Relaxed structures: Pm-3m BaSnO3(100) on Fd-3m Si(100)

4 cells of BaSnO3(100) on 5 of Si(100), with [001] along [01-3]; the film is strained by +4.1% and +4.1% in the plane and −2.0% along its normal. The learned potential PET-MAD placed the film on the substrate, for up to three pairs of terminations. DFT then relaxed up to 6 Å on each side of the interface, with the rest of the substrate held and the rest of the film rigid, and the same atoms of each slab alone.

The interface (20 Ba, 10 H, 60 O, 85 Si and 20 Sn atoms), relaxed in r2SCAN+rVV10:
195
Lattice="3.8403 7.6806 0 -7.6806 3.8403 0 0 0 57.6" pbc="T T F"
H -1.918 1.659 7.22
H -5.758 5.5 7.22
H -1.918 5.5 7.22
H 1.923 5.5 7.22
H -1.918 9.34 7.22
H -5.766 3.691 8.37
H -1.926 3.691 8.37
H -5.766 7.531 8.37
H -1.926 7.531 8.37
H 1.915 7.531 8.37
Si -1.92 2.223 8.594
Si -5.761 6.063 8.594
Si -1.92 6.063 8.594
Si 1.92 6.063 8.594
Si -1.92 9.904 8.594
Si -0.001 1.895 9.885
Si -3.842 5.736 9.885
Si -0.001 5.736 9.885
Si -3.842 9.576 9.885
Si -0.001 9.576 9.885
Si -3.84 3.818 11.241
Si 0 3.818 11.241
Si -3.84 7.658 11.241
Si 0 7.658 11.241
Si -3.84 11.498 11.241
Si -5.761 3.842 12.597
Si -1.921 3.842 12.597
Si 1.92 3.842 12.597
Si -1.921 7.683 12.597
Si 1.92 7.683 12.597
Si -1.92 1.92 13.952
Si -5.76 5.76 13.952
Si -1.92 5.76 13.952
Si 1.92 5.76 13.952
Si -1.92 9.601 13.952
Si -3.84 1.92 15.31
Si 0 1.92 15.31
Si -3.84 5.76 15.31
Si 0 5.76 15.31
Si -3.84 9.601 15.31
Si 0 0 16.668
Si -3.84 3.84 16.668
Si 0 3.84 16.668
Si -3.84 7.681 16.668
Si 0 7.681 16.668
Si -5.76 3.84 18.025
Si -1.92 3.84 18.025
Si 1.92 3.84 18.025
Si -1.92 7.681 18.025
Si 1.92 7.681 18.025
Si -1.92 1.92 19.383
Si -5.76 5.76 19.383
Si -1.92 5.76 19.383
Si 1.92 5.76 19.383
Si -1.92 9.601 19.383
Si -3.84 1.92 20.741
Si 0 1.92 20.741
Si -3.84 5.76 20.741
Si 0 5.76 20.741
Si -3.84 9.601 20.741
Si 0 0 22.099
Si -3.84 3.84 22.099
Si 0 3.84 22.099
Si -3.84 7.681 22.099
Si 0 7.681 22.099
Si -5.76 3.84 23.456
Si -1.92 3.84 23.456
Si 1.92 3.84 23.456
Si -1.92 7.681 23.456
Si 1.92 7.681 23.456
Si -1.92 1.92 24.814
Si -5.76 5.76 24.814
Si -1.92 5.76 24.814
Si 1.92 5.76 24.814
Si -1.92 9.601 24.814
Si -0.016 5.704 26.135
Si 0.018 1.932 26.208
Si -3.838 5.781 26.179
Si -3.841 9.634 26.157
Si -0.008 9.598 26.184
Si -3.896 3.86 27.542
Si -0.016 7.598 27.454
Si -3.857 7.738 27.512
Si -7.634 3.839 27.559
Si -0.036 3.859 27.587
Si 1.907 7.611 28.78
Si -1.91 7.71 28.842
Si -1.989 3.811 28.938
Si 1.914 3.949 28.894
Si -5.762 3.804 29.025
Si -2.494 1.785 30.065
Si -2.38 5.806 30.144
Si -5.666 5.873 30.214
Si -1.124 9.523 30.199
Si 2.111 5.836 30.311
O -4.006 5.831 30.607
O -4.247 9.736 31.305
O -1.687 1.487 31.491
O -6.534 6.036 31.611
O -1.647 5.971 31.582
O -1.486 9.29 31.822
Sn 0.369 6.455 32.13
Sn -3.158 8.168 32.275
Sn -4.422 4.079 32.437
Sn -0.68 2.892 32.458
O -2.542 3.581 32.981
O 0.248 4.543 32.961
O -0.513 2.178 34.347
O -4.71 4.686 34.413
O -2.613 8.451 34.408
O 1.381 6.539 34.513
Ba 0.31 9.108 34.483
Ba -3.664 11.145 34.509
Ba -1.731 5.52 34.596
Ba -5.605 7.39 34.594
Sn -0.707 2.539 36.446
O -2.622 3.512 36.35
Sn -4.566 4.494 36.449
O 0.208 4.459 36.398
O -1.667 10.289 36.433
O -6.47 5.466 36.525
O -3.582 6.416 36.472
Sn 1.228 6.418 36.477
O -0.714 7.395 36.476
Sn -2.627 8.356 36.458
O 2.19 8.364 36.522
O -4.526 9.274 36.502
O -0.701 2.577 38.481
O -4.541 4.497 38.481
Ba -1.661 5.457 38.481
O 1.219 6.417 38.481
Ba -5.501 7.377 38.481
O -2.621 8.337 38.481
Ba 0.259 9.297 38.481
Ba -3.581 11.217 38.481
Sn -0.701 2.577 40.501
O -2.621 3.537 40.501
Sn -4.541 4.497 40.501
O 0.259 4.497 40.501
O -6.461 5.457 40.501
O -3.581 6.417 40.501
Sn 1.219 6.417 40.501
O -0.701 7.377 40.501
Sn -2.621 8.337 40.501
O 2.179 8.337 40.501
O -4.541 9.297 40.501
O -1.661 10.257 40.501
O -0.701 2.577 42.521
O -4.541 4.497 42.521
Ba -1.661 5.457 42.521
O 1.219 6.417 42.521
Ba -5.501 7.377 42.521
O -2.621 8.337 42.521
Ba 0.259 9.297 42.521
Ba -3.581 11.217 42.521
Sn -0.701 2.577 44.541
O -2.621 3.537 44.541
Sn -4.541 4.497 44.541
O 0.259 4.497 44.541
O -6.461 5.457 44.541
O -3.581 6.417 44.541
Sn 1.219 6.417 44.541
O -0.701 7.377 44.541
Sn -2.621 8.337 44.541
O 2.179 8.337 44.541
O -4.541 9.297 44.541
O -1.661 10.257 44.541
Ba -1.663 5.456 46.515
Ba -5.503 7.377 46.515
Ba 0.257 9.297 46.515
Ba -3.583 11.217 46.515
O -0.701 2.577 46.561
O -4.542 4.497 46.561
O 1.219 6.417 46.561
O -2.621 8.337 46.561
Sn -0.701 2.578 48.588
O -2.623 3.535 48.556
Sn -4.541 4.498 48.588
O 0.259 4.497 48.555
O -6.463 5.455 48.556
O -3.582 6.417 48.555
Sn 1.219 6.418 48.588
O -0.703 7.375 48.556
Sn -2.621 8.338 48.588
O 2.179 8.337 48.555
O -4.543 9.295 48.556
O -1.662 10.258 48.555
Ba -1.661 5.461 50.39
Ba -5.501 7.381 50.39
Ba 0.259 9.301 50.39
Ba -3.581 11.221 50.39
O -0.702 2.573 50.59
O -4.543 4.494 50.59
O 1.218 6.414 50.59
O -2.623 8.334 50.59

The strained slab of Pm-3m BaSnO3(100) alone (20 Ba, 60 O and 20 Sn atoms), relaxed in r2SCAN+rVV10:
100
Lattice="3.8403 7.6806 0 -7.6806 3.8403 0 0 0 32" pbc="T T F"
Sn -0.987 2.529 6.943
Sn -4.828 4.449 6.943
Sn 0.933 6.37 6.943
Sn -2.908 8.29 6.943
O -2.908 3.489 6.977
O -0.027 4.449 6.977
O -6.748 5.409 6.977
O -3.868 6.369 6.977
O -0.987 7.329 6.977
O 1.893 8.289 6.977
O -4.828 9.249 6.977
O -1.948 10.21 6.977
O -0.988 2.529 8.927
O -4.828 4.449 8.927
Ba -1.948 5.41 8.88
O 0.932 6.369 8.927
Ba -5.788 7.33 8.88
O -2.908 8.289 8.927
Ba -0.028 9.25 8.88
Ba -3.868 11.17 8.88
Sn -0.987 2.529 10.947
O -2.908 3.489 10.94
Sn -4.828 4.449 10.947
O -0.027 4.449 10.94
O -6.748 5.409 10.94
O -3.867 6.369 10.94
Sn 0.933 6.37 10.947
O -0.987 7.329 10.94
Sn -2.908 8.29 10.947
O 1.893 8.289 10.94
O -4.828 9.249 10.94
O -1.947 10.21 10.94
O -0.988 2.53 12.955
O -4.828 4.45 12.955
Ba -1.948 5.41 12.955
O 0.933 6.37 12.955
Ba -5.788 7.33 12.955
O -2.908 8.29 12.955
Ba -0.027 9.25 12.955
Ba -3.868 11.17 12.955
Sn -0.988 2.53 14.975
O -2.908 3.49 14.975
Sn -4.828 4.45 14.975
O -0.027 4.45 14.975
O -6.748 5.41 14.975
O -3.868 6.37 14.975
Sn 0.933 6.37 14.975
O -0.988 7.33 14.975
Sn -2.908 8.29 14.975
O 1.893 8.29 14.975
O -4.828 9.25 14.975
O -1.948 10.21 14.975
O -0.988 2.53 16.995
O -4.828 4.45 16.995
Ba -1.948 5.41 16.995
O 0.933 6.37 16.995
Ba -5.788 7.33 16.995
O -2.908 8.29 16.995
Ba -0.027 9.25 16.995
Ba -3.868 11.17 16.995
Sn -0.988 2.53 19.015
O -2.908 3.49 19.015
Sn -4.828 4.45 19.015
O -0.027 4.45 19.015
O -6.748 5.41 19.015
O -3.868 6.37 19.015
Sn 0.933 6.37 19.015
O -0.988 7.33 19.015
Sn -2.908 8.29 19.015
O 1.893 8.29 19.015
O -4.828 9.25 19.015
O -1.948 10.21 19.015
O -0.988 2.53 21.035
O -4.828 4.45 21.035
Ba -1.95 5.409 20.989
O 0.932 6.37 21.035
Ba -5.79 7.329 20.989
O -2.908 8.29 21.035
Ba -0.03 9.249 20.989
Ba -3.87 11.17 20.989
O -2.909 3.487 23.03
O -0.028 4.45 23.03
O -6.75 5.408 23.03
O -3.868 6.37 23.03
O -0.989 7.328 23.03
O 1.892 8.29 23.03
O -4.829 9.248 23.03
O -1.948 10.21 23.03
Sn -0.988 2.53 23.063
Sn -4.828 4.45 23.063
Sn 0.932 6.371 23.063
Sn -2.908 8.291 23.063
Ba -1.948 5.413 24.865
Ba -5.788 7.334 24.865
Ba -0.027 9.254 24.865
Ba -3.868 11.174 24.865
O -0.989 2.526 25.064
O -4.829 4.446 25.064
O 0.931 6.366 25.064
O -2.909 8.287 25.064
